Relaxed structures from a DFT study of interstitial O in amorphous InGaZnO4 (cooled at 270 K/ps)

They can include metastable forms and reference structures, such as a clean host or a free molecule. Learned potentials proposed many of the starting structures, and made any amorphous part.

A periodic cell (24 Ga, 24 In, 96 O and 24 Zn atoms), relaxed in r2SCAN:
168
Lattice="12.9558 0 0 0 12.9558 0 0 0 12.9558" pbc="T T T"
O 4.6 7.014 0.004
O 4.1 4.304 0.128
O 9.218 7.353 0.423
O 10.495 2.137 0.511
Zn 4.405 2.4 0.496
Ga 10.019 5.699 0.551
O 8.144 0.001 0.727
O 6.448 10.293 0.731
Ga 2.226 10.484 0.732
Zn 7.255 4.068 0.896
O 11.568 4.933 1.215
O 2.765 1.425 1.28
Ga 4.311 5.728 1.348
O 9.751 9.96 1.401
Zn 12.904 12.62 1.382
O 1.528 4.045 1.526
O 9.02 4.471 1.566
In 0.546 5.851 1.623
O 12.343 7.828 1.589
O 6.036 2.601 1.676
O 0.745 10.962 1.669
O 5.243 12.881 1.655
O 12.813 1.494 1.849
Ga 6.772 0.872 1.914
Ga 10.553 3.453 1.86
O 3.515 10.147 1.97
In 11.825 10.09 1.986
Zn 9.341 8.259 2.107
Ga 1.425 2.388 2.212
O 2.905 6.544 2.203
Zn 9.205 11.769 2.193
O 5.848 5.267 2.299
O 11.084 12.214 2.388
Zn 3.676 8.255 2.621
Ga 6.078 10.278 2.608
O 5.671 8.466 2.718
Zn 3.641 0.475 2.788
Ga 5.481 3.595 3.23
O 7.763 10.88 3.214
Zn 11.478 0.933 3.339
O 7.78 0.744 3.4
O 10.026 7.169 3.429
O 10.889 2.756 3.474
O 3.726 3.875 3.543
Zn 6.131 6.791 3.633
O 0.594 6.018 3.697
In 12.084 7.409 3.8
Ga 3.267 10.738 3.783
Zn 2.58 5.571 3.94
O 12.214 9.473 3.912
O 5.063 11.259 3.874
O 2.348 12.296 3.91
O 1.516 2.078 3.998
O 4.533 1.519 4.207
O 6.892 3.442 4.36
O 2.992 9.048 4.4
O 4.434 6.497 4.657
Ga 7.898 1.879 4.798
Ga 3.029 2.72 4.898
O 7.451 6.583 4.997
Ga 8.091 11.098 4.992
In 1.174 0.398 5.348
O 12.031 0.632 5.253
Zn 11.032 3.332 5.306
In 9.293 7.525 5.336
In 5.321 12.873 5.282
O 9.063 9.636 5.481
O 2.396 4.45 5.641
In 8.054 4.667 5.591
Ga 4.023 8.084 5.578
O 9.148 12.551 5.563
O 9.195 2.837 5.652
Zn 12.537 9.486 5.743
O 11.466 7.664 5.939
O 5.472 9.085 6.133
O 6.771 1.316 6.236
O 2.567 1.58 6.33
Zn 4.066 5.463 6.316
O 6.758 11.53 6.26
Ga 10.829 12.707 6.333
O 12.224 4.339 6.362
O 9.8 5.657 6.366
O 3.935 12.106 6.613
O 11.463 11.008 6.738
O 3.124 7.087 6.81
Ga 1.054 4.576 6.913
Ga 11.633 6.071 6.992
O 0.95 9.384 7.041
Ga 6.77 8.319 7.221
In 9.845 9.732 7.419
O 7.441 4.391 7.544
O 8.57 7.957 7.459
In 7.968 12.815 7.461
O 4.836 4.308 7.567
In 4.872 10.607 7.637
O 0.885 12.571 7.561
O 0.46 6.219 7.655
In 6.231 2.605 7.878
O 5.821 6.955 7.919
O 10.017 0.419 7.963
In 2.963 0.444 8.056
Zn 8.856 5.954 8.125
In 1.832 7.863 8.146
O 1.811 3.604 8.261
In 0.009 10.62 8.362
Ga 6.181 5.331 8.737
O 11.363 9.222 8.731
O 3.531 9.275 8.671
O 6.386 9.534 8.677
O 8.713 11.005 8.664
O 4.336 1.877 8.818
O 10.739 6.26 8.836
O 7.069 0.93 8.997
Ga 0.06 0.404 9.053
O 12.187 1.99 9.057
Zn 10.271 1.937 9.169
In 3.675 3.946 9.27
O 4.138 12.017 9.349
O 9.635 3.629 9.619
O 7.78 5.867 9.724
In 5.033 8.024 9.672
O 11.905 12.004 9.73
O 6.084 3.623 9.815
Ga 10.981 7.862 9.831
O 1.685 0.883 9.874
In 0.8 3.01 9.988
O 4.724 5.899 9.991
In 9.836 12.084 10.011
O 2.013 7.261 10.133
Zn 7.815 9.672 10.063
In 5.382 0.63 10.221
Ga 10.802 4.917 10.207
O 1.064 10.504 10.164
O 12.555 4.644 10.442
In 3.076 10.527 10.435
O 2.279 4.451 10.746
Ga 0.849 5.986 10.738
O 9.469 8.436 10.711
In 7.906 3.907 10.815
O 9.801 0.899 10.976
O 12.25 7.242 10.958
O 6.733 8.375 11.172
O 4.209 9.082 11.345
Zn 12.777 11.267 11.443
In 8.144 6.915 11.542
O 8.734 10.915 11.523
O 6.076 12.159 11.581
O 9.782 5.362 11.676
Zn 5.164 5.407 11.764
O 4.168 1.26 11.876
In 2.08 0.749 12.047
Zn 2.939 7.59 11.963
O 0.911 2.533 12.079
O 7.006 5.248 12.309
O 7.711 2.558 12.387
Zn 9.888 9.493 12.399
O 2.896 11.694 12.396
O 0.105 12.915 12.393
O 11.784 9.998 12.527
Ga 9.065 1.389 12.573
Zn 2.112 4.125 12.649
O 1.252 6.265 12.598
In 12.943 8.239 12.59
Ga 7.387 11.513 12.637
Zn 5.585 8.78 12.746
O 1.844 9.029 12.705
Zn 12.261 1.807 12.835
Zn 4.658 12.385 12.883

A periodic cell (24 Ga, 24 In, 96 O and 24 Zn atoms), relaxed in r2SCAN:
168
Lattice="12.9558 0 0 0 12.9558 0 0 0 12.9558" pbc="T T T"
O 4.614 7.067 0.038
O 4.099 4.348 0.159
O 10.51 2.155 0.512
Zn 4.418 2.433 0.49
O 9.136 7.435 0.461
Ga 9.976 5.807 0.642
O 8.168 0.021 0.69
O 6.416 10.349 0.724
Ga 2.241 10.454 0.728
Zn 7.283 4.049 0.853
O 2.796 1.431 1.269
O 11.514 4.974 1.255
Ga 4.33 5.789 1.361
Zn 12.932 12.558 1.395
O 9.686 9.947 1.471
O 1.513 4.028 1.556
O 8.993 4.506 1.599
In 0.491 5.817 1.594
O 12.372 7.797 1.559
O 6.04 2.659 1.675
O 0.738 10.879 1.651
O 5.293 12.934 1.674
Ga 6.825 0.927 1.905
O 12.847 1.442 1.851
Ga 10.519 3.47 1.861
O 3.468 9.933 2.004
In 11.761 10.031 1.99
Zn 9.287 11.839 2.123
Ga 1.437 2.358 2.206
O 2.816 6.441 2.194
Zn 8.711 8.348 2.193
O 5.854 5.36 2.326
O 11.149 12.208 2.384
Ga 6.325 10.275 2.627
Zn 2.968 8.196 2.719
Zn 3.676 0.507 2.778
O 6.813 8.488 2.768
Ga 5.524 3.694 3.212
O 7.816 11.215 3.225
Zn 11.504 0.941 3.341
O 7.989 1.009 3.263
O 9.907 7.292 3.355
O 10.954 2.78 3.458
O 3.761 3.846 3.568
O 0.544 6.041 3.674
Zn 6.2 6.866 3.673
In 11.962 7.382 3.727
Ga 3.354 10.71 3.757
O 5.154 11.133 3.834
Zn 2.465 5.42 3.901
O 12.292 9.428 3.888
O 2.432 12.264 3.878
O 1.582 2.03 3.985
O 4.572 1.462 4.234
O 6.852 3.521 4.426
O 2.931 9.07 4.467
O 4.459 6.569 4.58
Ga 7.907 1.96 4.779
Ga 3.084 2.666 4.909
Ga 8.185 11.159 4.997
O 12.09 0.601 5.241
O 7.392 6.653 5.199
In 1.221 0.352 5.323
Zn 11.035 3.38 5.281
In 9.296 7.546 5.315
In 5.365 12.812 5.271
O 9.089 9.663 5.468
O 9.205 2.906 5.639
O 2.397 4.416 5.63
Ga 4.022 8.078 5.591
O 9.211 12.607 5.578
In 8.045 4.711 5.662
Zn 12.574 9.433 5.726
O 11.469 7.653 5.911
O 5.473 9.082 6.11
O 6.81 1.315 6.201
Zn 4.09 5.448 6.23
O 2.583 1.546 6.334
O 6.815 11.538 6.253
O 12.236 4.351 6.355
O 9.809 5.682 6.388
Ga 10.89 12.714 6.355
O 3.966 12.066 6.597
O 11.498 10.999 6.735
O 3.133 7.044 6.79
Ga 1.061 4.569 6.918
Ga 11.644 6.079 6.992
Ga 6.796 8.261 7.138
O 0.964 9.356 7.051
In 9.866 9.747 7.413
O 4.838 4.309 7.527
O 8.604 7.983 7.466
In 8.019 12.849 7.46
O 7.461 4.353 7.6
In 4.921 10.59 7.64
O 0.917 12.542 7.58
O 0.473 6.214 7.659
In 6.221 2.595 7.846
O 5.834 6.939 7.899
O 10.067 0.428 7.981
In 2.983 0.409 8.052
In 1.861 7.839 8.143
Zn 8.884 6.017 8.153
O 1.818 3.595 8.262
In 0.028 10.596 8.368
O 6.428 9.497 8.634
Ga 6.186 5.324 8.729
O 11.371 9.22 8.734
O 3.552 9.265 8.653
O 8.733 11.021 8.662
O 4.344 1.861 8.792
O 10.757 6.25 8.862
O 7.079 0.949 8.979
Ga 0.093 0.381 9.074
O 12.224 1.97 9.072
Zn 10.311 1.935 9.21
In 3.691 3.942 9.249
O 4.166 12.008 9.344
In 5.074 8.028 9.646
O 9.669 3.617 9.708
O 7.784 5.865 9.727
O 11.931 11.983 9.742
O 6.046 3.616 9.811
Ga 10.988 7.864 9.84
O 1.718 0.861 9.891
In 0.824 2.997 10.005
O 4.736 5.914 9.988
Zn 7.854 9.647 10.035
In 9.865 12.051 10.037
O 2.039 7.234 10.127
In 5.398 0.645 10.214
O 1.076 10.478 10.191
Ga 10.811 4.937 10.278
In 3.091 10.529 10.419
O 12.569 4.631 10.458
O 2.312 4.423 10.748
Ga 0.864 5.971 10.734
O 9.473 8.423 10.713
In 7.883 3.904 10.789
O 12.284 7.244 10.938
O 9.836 0.877 10.984
O 6.742 8.382 11.159
O 4.218 9.082 11.318
O 8.754 10.881 11.533
Zn 12.766 11.24 11.465
In 8.142 6.912 11.554
O 6.098 12.174 11.566
O 9.806 5.43 11.742
Zn 5.147 5.424 11.767
O 4.193 1.266 11.881
Zn 2.964 7.581 11.927
In 2.107 0.736 12.064
O 0.93 2.521 12.1
O 6.99 5.239 12.294
O 7.725 2.557 12.371
O 2.95 11.676 12.441
O 0.138 12.889 12.403
Zn 9.839 9.406 12.498
O 11.748 9.973 12.539
Ga 9.091 1.401 12.561
O 1.266 6.219 12.589
In 12.95 8.244 12.572
Ga 7.416 11.529 12.616
Zn 2.115 4.138 12.667
Zn 5.593 8.831 12.708
O 1.869 8.975 12.729
Zn 12.282 1.777 12.86
Zn 4.711 12.406 12.902

A periodic cell (24 Ga, 24 In, 96 O and 24 Zn atoms), relaxed in r2SCAN:
168
Lattice="12.9558 0 0 0 12.9558 0 0 0 12.9558" pbc="T T T"
O 4.051 4.38 0.149
O 4.606 7.066 0.071
O 9.395 7.277 0.289
Zn 4.406 2.48 0.426
Ga 10.128 5.591 0.38
O 10.521 2.135 0.505
O 6.748 10.147 0.54
O 8.252 0.013 0.601
Ga 2.079 10.512 0.76
Zn 7.226 4.197 0.973
O 11.626 4.834 1.114
O 2.844 1.435 1.328
Zn 12.746 12.576 1.34
Ga 4.311 5.769 1.409
O 9.053 4.527 1.515
O 9.484 9.685 1.521
O 5.472 12.929 1.509
Ga 6.914 1.032 1.649
O 6.014 2.684 1.622
O 1.479 4.04 1.592
O 0.537 10.904 1.647
In 0.48 5.848 1.714
O 12.382 7.805 1.694
O 12.871 1.444 1.873
Ga 10.531 3.455 1.876
Ga 7.642 9.778 2.109
In 11.562 10.059 2.055
Ga 1.474 2.36 2.238
O 2.833 6.543 2.203
Zn 9.131 7.592 2.162
O 3.156 10.121 2.173
O 5.847 5.258 2.324
O 11.038 12.251 2.465
Zn 9.162 12.435 2.539
Zn 3.99 0.558 2.655
O 7.283 8.088 2.659
Zn 2.989 8.307 2.707
O 8.068 1.05 3.092
O 7.746 11.221 3.215
Ga 5.439 3.505 3.285
Zn 11.605 1.002 3.387
O 10.944 2.804 3.477
O 3.677 3.98 3.502
O 10.17 6.912 3.543
Zn 6.266 6.704 3.655
O 0.64 6.117 3.792
Ga 2.8 10.836 3.94
O 4.083 12.089 3.914
O 1.561 1.976 4.026
Zn 2.564 5.584 3.988
In 12.118 7.489 4.044
O 12.023 9.527 3.983
O 4.669 1.789 4.137
O 6.979 3.455 4.281
O 2.907 9.076 4.517
O 4.487 6.579 4.592
O 1.256 11.579 4.626
Ga 7.905 1.851 4.739
Ga 3.041 2.765 4.865
Ga 7.968 11.058 5.018
O 7.402 6.486 5.19
In 9.254 7.419 5.329
O 11.923 0.895 5.379
Zn 11.076 3.167 5.392
O 8.922 9.568 5.415
Zn 0.084 10.215 5.424
In 5.016 0.142 5.466
In 1.087 0.47 5.531
O 9.069 12.551 5.496
Ga 4.039 8.1 5.584
O 9.211 2.714 5.679
O 2.412 4.429 5.679
In 8.094 4.556 5.661
O 11.323 7.669 6.084
O 5.499 9.083 6.095
O 6.724 1.325 6.169
O 2.826 1.451 6.237
O 6.589 11.584 6.174
Zn 4.116 5.495 6.298
Ga 10.739 12.778 6.322
O 12.233 4.298 6.394
O 9.783 5.553 6.446
O 11.511 11.12 6.658
O 3.122 7.079 6.782
O 3.836 12.046 6.778
Ga 1.053 4.56 6.946
Ga 11.603 6.036 7.014
O 0.936 9.438 7.004
Ga 6.797 8.265 7.168
In 10.028 9.626 7.208
In 7.895 12.753 7.41
O 8.593 7.942 7.469
O 4.799 4.296 7.567
O 7.398 4.296 7.573
O 0.461 6.211 7.643
O 0.847 12.679 7.642
In 4.885 10.572 7.654
O 9.932 0.418 7.94
In 6.197 2.571 7.886
O 5.81 6.922 7.883
Zn 8.85 5.986 8.141
In 1.8 7.881 8.094
In 2.91 0.423 8.165
O 1.791 3.509 8.256
In 12.945 10.626 8.352
O 8.764 10.921 8.469
O 6.391 9.494 8.63
Ga 6.163 5.297 8.725
O 3.514 9.256 8.669
O 4.302 1.863 8.834
O 10.758 6.262 8.848
O 11.353 9.268 8.764
O 6.998 0.858 8.942
Zn 10.221 1.908 9.144
Ga 0.015 0.412 9.179
O 12.146 2 9.169
In 3.653 3.94 9.281
O 9.582 3.605 9.532
O 4.082 12.005 9.459
In 5.015 7.997 9.628
O 7.756 5.819 9.7
O 11.869 11.982 9.74
O 6.045 3.581 9.839
Ga 10.996 7.869 9.831
Zn 7.896 9.575 9.924
In 9.798 12.02 9.886
O 1.657 0.895 9.954
In 0.796 3.026 10.039
O 4.716 5.884 9.991
Ga 10.793 4.844 10.116
O 1.981 7.285 10.109
In 5.355 0.614 10.232
O 1.014 10.548 10.191
O 12.544 4.665 10.454
In 3.02 10.483 10.463
O 9.444 8.375 10.672
In 7.881 3.871 10.814
O 2.261 4.471 10.751
Ga 0.819 6.032 10.762
O 9.75 0.85 10.874
O 12.23 7.277 11.017
O 6.727 8.301 11.059
O 4.191 9.051 11.335
O 8.787 10.855 11.404
In 8.14 6.865 11.499
Zn 12.666 11.223 11.484
O 9.742 5.231 11.578
O 6.085 12.133 11.557
Zn 5.133 5.459 11.788
O 4.16 1.256 11.888
Zn 2.906 7.601 11.993
In 2.076 0.73 12.097
O 0.956 2.547 12.139
O 6.982 5.248 12.303
O 7.74 2.537 12.417
O 0.07 12.913 12.379
Ga 9.138 1.397 12.486
Zn 9.778 9.36 12.46
Ga 7.489 11.548 12.506
O 2.886 11.687 12.485
O 1.245 6.261 12.632
Zn 5.637 8.768 12.628
O 11.64 9.981 12.631
Zn 2.066 4.206 12.695
In 12.878 8.248 12.692
O 1.788 9.058 12.684
Zn 12.305 1.865 12.887
Zn 4.673 12.364 12.865

A periodic cell (24 Ga, 24 In, 97 O and 24 Zn atoms), relaxed in r2SCAN:
169
Lattice="12.9558 0 0 0 12.9558 0 0 0 12.9558" pbc="T T T"
Zn 4.684 12.342 0.028
O 9.608 7.231 0.22
Ga 10.243 5.508 0.333
O 4.025 4.469 0.375
O 4.79 7.068 0.382
O 10.523 2.085 0.548
Zn 4.445 2.565 0.464
O 6.718 10.129 0.606
O 8.244 12.913 0.603
Ga 2.073 10.575 0.762
Zn 7.295 4.139 0.972
O 11.724 4.781 1.139
O 2.794 1.526 1.353
O 9.542 9.719 1.398
Zn 12.777 12.605 1.412
O 9.131 4.515 1.481
O 12.368 7.808 1.554
O 5.452 12.925 1.628
Ga 6.939 0.981 1.701
O 6.067 2.638 1.657
O 1.531 4.133 1.711
O 0.558 10.921 1.686
Ga 4.214 5.828 1.82
In 0.524 5.951 1.782
O 2.562 6.856 1.824
Ga 10.568 3.433 1.919
In 11.61 10.023 1.924
O 12.857 1.479 1.955
Zn 9.418 7.591 2.064
Ga 7.731 9.717 2.08
O 3.225 10.344 2.144
Ga 1.432 2.429 2.305
O 5.961 5.158 2.301
O 11.063 12.241 2.459
Zn 9.185 12.334 2.477
Zn 3.181 8.473 2.643
Zn 3.994 0.745 2.667
O 7.667 8.065 2.771
O 8.125 0.926 3.109
O 7.768 11.157 3.198
Zn 11.535 0.971 3.41
Ga 5.665 3.578 3.381
Zn 6.459 6.712 3.445
O 10.852 2.762 3.544
O 4.728 7.593 3.492
O 3.578 4.969 3.581
O 10.187 6.856 3.589
O 0.456 6.188 3.877
O 11.944 9.589 3.905
Ga 2.722 11 3.885
O 4.456 2.222 4.013
O 3.93 12.351 3.995
O 1.534 2.096 4.122
O 7.241 3.251 4.216
In 12.008 7.597 4.185
O 2.797 9.296 4.535
O 1.147 11.737 4.531
O 4.695 4.826 4.578
Zn 2.133 5.901 4.633
Ga 8.035 1.614 4.817
Ga 7.896 11.024 5.003
Ga 2.996 2.808 5.05
O 7.279 6.298 5.138
Ga 4.202 8.26 5.119
In 9.034 7.4 5.238
Zn 12.931 10.387 5.312
O 11.872 0.914 5.434
O 8.898 9.565 5.392
Zn 11.054 2.991 5.493
O 8.962 12.592 5.509
In 4.886 0.171 5.605
In 1.063 0.534 5.581
In 8.12 4.41 5.659
O 2.301 4.324 5.82
O 9.218 2.52 5.881
O 3.134 6.991 6.027
O 6.599 1.282 6.15
O 11.127 7.722 6.145
O 5.492 8.995 6.147
O 6.519 11.524 6.169
O 2.944 1.364 6.269
Ga 10.661 12.782 6.35
O 9.727 5.527 6.363
Zn 4.344 5.519 6.458
O 12.104 4.148 6.572
O 11.45 11.133 6.619
O 0.806 9.455 6.827
Ga 11.509 5.993 6.92
O 3.768 11.931 6.854
Ga 0.924 4.406 7.063
O 0.443 6.227 7.202
In 9.997 9.531 7.156
Ga 6.62 8.105 7.328
O 8.43 7.841 7.411
In 7.819 12.607 7.458
O 7.342 4.267 7.554
In 1.817 7.831 7.569
O 4.744 4.152 7.684
In 4.821 10.453 7.718
O 0.83 12.703 7.659
O 5.523 6.702 7.84
In 6.205 2.489 7.927
O 9.862 0.323 7.993
Zn 8.825 5.938 8.092
In 2.891 0.293 8.277
In 12.945 10.592 8.312
O 1.727 3.41 8.354
O 3.324 9.164 8.533
O 8.679 10.801 8.482
O 11.318 9.311 8.713
Ga 6.168 5.176 8.846
O 10.778 6.24 8.76
O 6.191 9.272 8.755
O 4.278 1.75 8.916
O 6.941 0.734 8.951
Ga 0.001 0.389 9.231
Zn 10.174 1.834 9.178
O 12.102 1.96 9.293
In 3.636 3.806 9.379
O 2.27 6.821 9.364
O 9.61 3.585 9.469
O 4.073 11.861 9.54
In 4.397 7.634 9.566
O 7.768 5.807 9.679
Ga 11.105 7.843 9.729
O 11.858 11.944 9.732
O 6.164 3.436 9.858
Zn 7.799 9.499 9.928
In 9.783 11.925 9.87
O 1.639 0.86 10.027
Ga 10.864 4.801 10.008
O 1.038 10.594 10.136
In 0.754 2.992 10.16
O 4.816 5.678 10.196
In 5.339 0.526 10.304
O 12.641 4.767 10.284
Ga 1.072 6.054 10.541
O 9.579 8.296 10.622
In 3 10.34 10.571
O 12.623 7.469 10.652
In 7.963 3.84 10.837
O 2.3 4.384 10.831
O 9.712 0.77 10.88
O 6.921 8.345 11.24
O 4.1 8.759 11.335
O 8.781 10.806 11.391
O 9.867 5.177 11.518
In 8.244 6.835 11.489
Zn 12.707 11.248 11.464
O 6.059 12.077 11.641
O 4.191 1.279 11.968
Zn 5.197 5.524 12.082
In 2.106 0.763 12.169
O 0.941 2.572 12.241
O 7.097 5.222 12.309
O 7.797 2.522 12.441
O 1.332 6.335 12.423
Zn 9.834 9.333 12.353
O 0.106 12.906 12.438
Ga 9.151 1.335 12.509
In 12.922 8.2 12.546
Ga 7.497 11.465 12.526
O 2.913 11.701 12.47
Zn 5.674 8.702 12.611
O 1.807 9.146 12.627
O 11.708 9.956 12.556
Zn 2.089 4.262 12.783
Zn 2.956 7.55 12.756
Zn 12.299 1.835 12.939

A periodic cell (24 Ga, 24 In, 97 O and 24 Zn atoms), relaxed in HSE06:
169
Lattice="12.9558 0 0 0 12.9558 0 0 0 12.9558" pbc="T T T"
Zn 4.69 12.361 0.021
O 9.62 7.214 0.218
Ga 10.255 5.501 0.328
O 4.017 4.45 0.356
O 4.787 7.056 0.369
O 10.533 2.09 0.533
Zn 4.445 2.543 0.467
O 6.709 10.172 0.599
O 8.238 12.94 0.601
Ga 2.067 10.57 0.777
Zn 7.311 4.142 0.962
O 11.731 4.781 1.14
O 2.796 1.521 1.349
O 9.555 9.712 1.391
Zn 12.742 12.594 1.385
O 9.148 4.509 1.476
O 12.39 7.792 1.529
O 6.078 2.646 1.649
O 5.436 12.948 1.634
Ga 6.93 0.987 1.708
O 1.519 4.126 1.703
O 0.534 10.914 1.658
Ga 4.201 5.798 1.777
In 0.536 5.95 1.785
O 2.58 6.863 1.82
O 12.869 1.468 1.938
Ga 10.583 3.431 1.907
In 11.613 9.999 1.925
Ga 7.734 9.728 2.05
Zn 9.383 7.576 2.057
O 3.195 10.334 2.168
Ga 1.436 2.421 2.297
O 5.946 5.17 2.28
O 11.062 12.241 2.458
Zn 9.188 12.357 2.462
Zn 3.996 0.767 2.695
O 7.627 8.066 2.687
Zn 3.209 8.462 2.69
O 8.1 0.923 3.123
O 7.81 11.146 3.185
Zn 11.563 0.969 3.41
Ga 5.65 3.61 3.371
Zn 6.437 6.736 3.438
O 10.868 2.755 3.526
O 3.613 5.068 3.593
O 10.168 6.883 3.594
O 4.765 7.692 3.569
O 0.467 6.214 3.866
O 11.983 9.561 3.89
Ga 2.72 11.002 3.897
O 4.417 2.289 3.974
O 3.924 12.361 4.019
O 1.524 2.064 4.109
O 7.217 3.283 4.215
In 11.991 7.579 4.184
O 4.703 4.895 4.55
O 1.149 11.732 4.543
Zn 2.133 5.906 4.645
O 2.789 9.315 4.574
Ga 8.001 1.655 4.804
Ga 7.962 11.026 4.982
Ga 2.971 2.765 5.058
O 7.307 6.302 5.104
Ga 4.196 8.308 5.184
In 9.04 7.398 5.261
Zn 12.942 10.366 5.316
O 11.882 0.903 5.441
O 8.928 9.553 5.397
Zn 11.042 2.989 5.472
O 9.003 12.575 5.519
In 4.972 0.051 5.61
In 1.056 0.517 5.586
In 8.106 4.428 5.659
O 9.2 2.546 5.85
O 2.29 4.301 5.796
O 6.58 1.292 6.122
O 3.134 7 6.053
O 11.128 7.7 6.138
O 6.578 11.533 6.117
O 2.904 1.336 6.274
O 5.45 9.033 6.253
Zn 4.363 5.527 6.445
O 9.713 5.53 6.38
Ga 10.68 12.772 6.36
O 12.096 4.148 6.552
O 11.464 11.125 6.631
O 0.808 9.445 6.85
Ga 11.501 5.982 6.921
O 3.835 11.941 6.913
Ga 0.916 4.397 7.038
O 0.437 6.213 7.185
In 10.002 9.537 7.163
O 8.414 7.86 7.416
Ga 6.607 8.148 7.402
In 7.843 12.597 7.441
O 7.307 4.263 7.532
In 1.792 7.812 7.561
O 4.73 4.161 7.687
O 0.838 12.682 7.672
In 4.776 10.439 7.838
In 6.187 2.486 7.912
O 5.521 6.723 7.884
O 9.865 0.336 7.987
Zn 8.82 5.967 8.098
In 2.888 0.302 8.27
O 1.707 3.418 8.343
In 12.946 10.581 8.321
O 8.714 10.821 8.473
O 3.295 9.133 8.572
O 11.336 9.282 8.691
Ga 6.162 5.168 8.846
O 10.783 6.236 8.764
O 6.222 9.329 8.806
O 6.88 0.7 8.889
O 4.263 1.758 8.92
Ga 0.013 0.368 9.238
Zn 10.191 1.838 9.187
O 12.116 1.935 9.303
In 3.61 3.802 9.354
O 2.23 6.798 9.351
O 9.611 3.584 9.478
In 4.301 7.568 9.577
O 4.032 11.846 9.575
O 7.762 5.807 9.678
Ga 11.114 7.837 9.73
O 11.852 11.934 9.731
O 6.186 3.426 9.833
In 9.787 11.943 9.865
O 1.644 0.858 10.02
Ga 10.858 4.803 10.008
Zn 7.82 9.514 9.968
In 0.75 2.984 10.146
O 1.032 10.59 10.139
O 4.797 5.643 10.195
In 5.318 0.515 10.285
O 12.631 4.748 10.288
Ga 1.054 6.032 10.55
O 9.595 8.292 10.621
In 2.974 10.322 10.615
O 12.617 7.45 10.668
In 7.961 3.845 10.822
O 2.287 4.375 10.808
O 9.693 0.771 10.875
O 6.996 8.37 11.314
O 4.102 8.739 11.318
O 8.794 10.832 11.389
O 9.873 5.18 11.516
In 8.265 6.825 11.489
Zn 12.697 11.241 11.466
O 6.073 12.121 11.637
O 4.18 1.268 11.954
Zn 5.21 5.511 12.078
In 2.107 0.754 12.157
O 0.954 2.56 12.217
O 7.107 5.221 12.293
O 7.816 2.544 12.423
O 1.34 6.33 12.418
Zn 9.837 9.331 12.351
O 0.112 12.906 12.423
Ga 9.154 1.352 12.503
In 12.937 8.2 12.541
Ga 7.501 11.488 12.516
O 2.909 11.697 12.491
Zn 5.681 8.692 12.608
O 1.816 9.155 12.619
O 11.716 9.936 12.551
Zn 2.08 4.25 12.769
Zn 2.951 7.546 12.769
Zn 12.316 1.834 12.935
